Relaxed point defects in Sr5Sb3 (P63/mcm)

Each is one defect in a periodic cell, named by the atoms that it adds and removes. Nearby atoms may have rearranged, and its site needn't be the most stable one. Unless it was free, the lattice is the bulk crystal's, which may come from another functional.

One Sr vacancy (Sb18Sr29, net moment 3.9 μB), relaxed in r2SCAN+rVV10:
47
Lattice="-9.5252 0 0 4.7626 -8.2491 0 0 0 22.1317" pbc="T T T"
Sr 0 -5.499 0
Sr -6.011 -5.883 1.55
Sr -1.425 -2.264 1.55
Sr -6.852 -0.102 1.55
Sb 1.214 -8.121 1.913
Sb -2.878 -5.24 1.913
Sb 1.663 -3.137 1.913
Sr -4.763 -2.75 3.47
Sr 0 -5.499 3.686
Sr 2.273 -8.24 5.462
Sr -3.51 -6.097 5.462
Sb -6.583 -5.047 5.518
Sb -1.863 -3.177 5.518
Sr 1.237 -2.161 5.462
Sb -5.842 -0.025 5.518
Sr -4.763 -2.75 7.321
Sr 0 -5.499 7.366
Sb 1.055 -8.245 9.211
Sr -5.975 -6.14 9.19
Sb -2.905 -5.04 9.211
Sb 1.851 -3.213 9.211
Sr -1.221 -2.105 9.19
Sr -7.092 -0.005 9.19
Sr 0 -5.499 11.066
Sr -4.763 -2.75 11.066
Sb -1.055 -8.245 12.921
Sr -3.55 -6.14 12.942
Sb 2.905 -5.04 12.921
Sb -1.851 -3.213 12.921
Sr -8.305 -2.105 12.942
Sr -2.433 -0.005 12.942
Sr 0 -5.499 14.765
Sr -4.763 -2.75 14.81
Sb -2.942 -5.047 16.613
Sb -7.662 -3.177 16.613
Sb -3.683 -0.025 16.613
Sr -2.273 -8.24 16.67
Sr 3.51 -6.097 16.67
Sr -1.237 -2.161 16.67
Sr 0 -5.499 18.445
Sr -4.763 -2.75 18.662
Sb -1.214 -8.121 20.219
Sb 2.878 -5.24 20.219
Sb -1.663 -3.137 20.219
Sr -3.514 -5.883 20.582
Sr -8.1 -2.264 20.582
Sr -2.673 -0.102 20.582

One Sb vacancy (Sb17Sr30, net moment 6.4 μB), relaxed in r2SCAN+rVV10:
47
Lattice="-9.5252 0 0 4.7626 -8.2491 0 0 0 22.1317" pbc="T T T"
Sr 3.481 -6.208 1.844
Sb -2.94 -5.07 1.844
Sb 1.822 -3.179 1.844
Sr -1.282 -2.041 1.844
Sr -6.942 0 1.844
Sr -0.01 -5.385 3.704
Sr -4.773 -2.864 3.704
Sb -5.741 0 5.364
Sr -3.558 -6.189 5.5
Sr -8.32 -2.06 5.5
Sb 2.893 -5.034 5.56
Sb -1.87 -3.215 5.56
Sr -2.388 0 5.731
Sr -0.015 -5.497 7.369
Sr -4.778 -2.752 7.369
Sr -5.965 -6.154 9.25
Sb -2.903 -5.036 9.229
Sb -7.665 -3.213 9.229
Sr -1.202 -2.095 9.25
Sb -3.72 0 9.205
Sr -7.131 0 9.286
Sr 0.002 -5.497 11.065
Sr -4.76 -2.752 11.065
Sr -3.559 -6.161 12.91
Sb 2.905 -5.033 12.91
Sb -1.858 -3.216 12.91
Sr 1.204 -2.088 12.91
Sb -5.809 0 12.91
Sr -2.404 0 12.91
Sr 0.002 -5.497 14.755
Sr -4.76 -2.752 14.755
Sr -7.131 0 16.534
Sr -5.965 -6.154 16.57
Sb -2.903 -5.036 16.592
Sb -7.665 -3.213 16.592
Sr -1.202 -2.095 16.57
Sb -3.72 0 16.615
Sr -0.015 -5.497 18.451
Sr -4.778 -2.752 18.451
Sr -2.388 0 20.09
Sr -3.558 -6.189 20.32
Sb 2.893 -5.034 20.26
Sb -1.87 -3.215 20.26
Sr -8.32 -2.06 20.32
Sb -5.741 0 20.456
Sr -0.01 -5.385 22.116
Sr -4.773 -2.864 22.116
